Relaxed point defects in Th3Pt3Sb4 (I-43d)

Each is one defect in a periodic cell, named by the atoms that it adds and removes. Nearby atoms may have rearranged, and its site needn't be the most stable one. Unless it was free, the lattice is the bulk crystal's, which may come from another functional.

One Sb vacancy (Pt24Sb31Th24), relaxed in r2SCAN:
79
Lattice="-9.9325 -9.9325 0 -9.9325 0 9.9325 19.865 19.865 -19.865" pbc="T T T"
Pt 10.649 10.861 -19.274
Pt 8.672 9.945 -17.341
Sb 13.218 13.24 -16.582
Th 9.899 12.414 -16.183
Pt 14.882 17.387 -16.135
Th 7.436 8.688 -14.9
Th 12.409 16.156 -14.9
Sb 14.02 19.038 -14.034
Sb 8.295 11.587 -13.263
Sb 11.566 13.265 -13.272
Pt 3.729 4.966 -12.418
Pt 6.212 9.932 -12.428
Th 8.702 14.918 -12.409
Sb 11.569 16.559 -11.583
Th 4.974 7.448 -11.169
Pt 9.936 12.426 -11.176
Sb 4.105 10.766 -10.777
Sb 5.798 14.059 -10.764
Th 2.484 3.731 -9.94
Pt 2.531 8.696 -9.942
Th 7.445 11.19 -9.942
Pt 7.465 16.162 -9.926
Sb 0.839 0.849 -9.088
Sb -0.838 4.152 -9.086
Th 0.036 7.553 -8.706
Pt 4.925 12.41 -8.711
Sb 3.324 6.604 -8.287
Sb 6.606 8.308 -8.284
Th 3.698 9.91 -7.469
Th 6.189 14.911 -7.457
Pt -1.248 0.02 -7.448
Pt 1.242 4.986 -7.449
Sb 3.325 3.327 -6.627
Sb 6.587 11.588 -6.625
Th -0.008 2.496 -6.191
Pt 4.96 7.46 -6.205
Sb -0.844 5.817 -5.818
Sb 0.836 9.106 -5.836
Th -2.492 -1.201 -4.96
Pt -2.494 3.73 -4.984
Th 2.488 6.19 -4.956
Pt 2.468 11.174 -4.987
Sb -4.12 -4.105 -4.112
Sb -4.114 5.81 -4.115
Sb 4.104 9.09 -4.123
Th -4.974 2.476 -3.741
Pt -0.016 7.41 -3.723
Sb -1.652 1.671 -3.261
Sb 1.63 3.317 -3.273
Pt -6.199 -4.965 -2.455
Pt -3.747 -0.007 -2.472
Th -1.203 4.917 -2.455
Th 1.231 9.931 -2.489
Sb -8.296 -3.347 -1.632
Sb -1.649 -1.617 -1.637
Sb -1.626 8.294 -1.645
Th -4.976 -2.48 -1.22
Sb -5.804 0.849 -0.835
Sb -4.102 4.109 -0.845
Th -7.569 -6.401 -0.058
Pt -7.468 -1.247 0.007
Th -2.389 1.264 0.007
Pt -2.502 6.222 -0.01
Sb -0.797 4.033 0.759
Th -9.947 -2.49 1.245
Pt -4.941 2.486 1.231
Sb -6.621 -3.353 1.624
Sb -3.338 -1.625 1.635
Pt -8.717 -4.96 2.482
Th -6.212 0 2.485
Th -3.71 4.982 2.48
Sb -3.338 1.671 3.322
Sb -10.77 -4.097 4.138
Sb -9.098 -0.812 4.154
Pt -12.41 -6.183 4.964
Pt -7.447 1.266 4.956
Th -14.903 -7.434 6.206
Pt -9.925 -2.419 6.231
Th -8.746 0.127 7.578
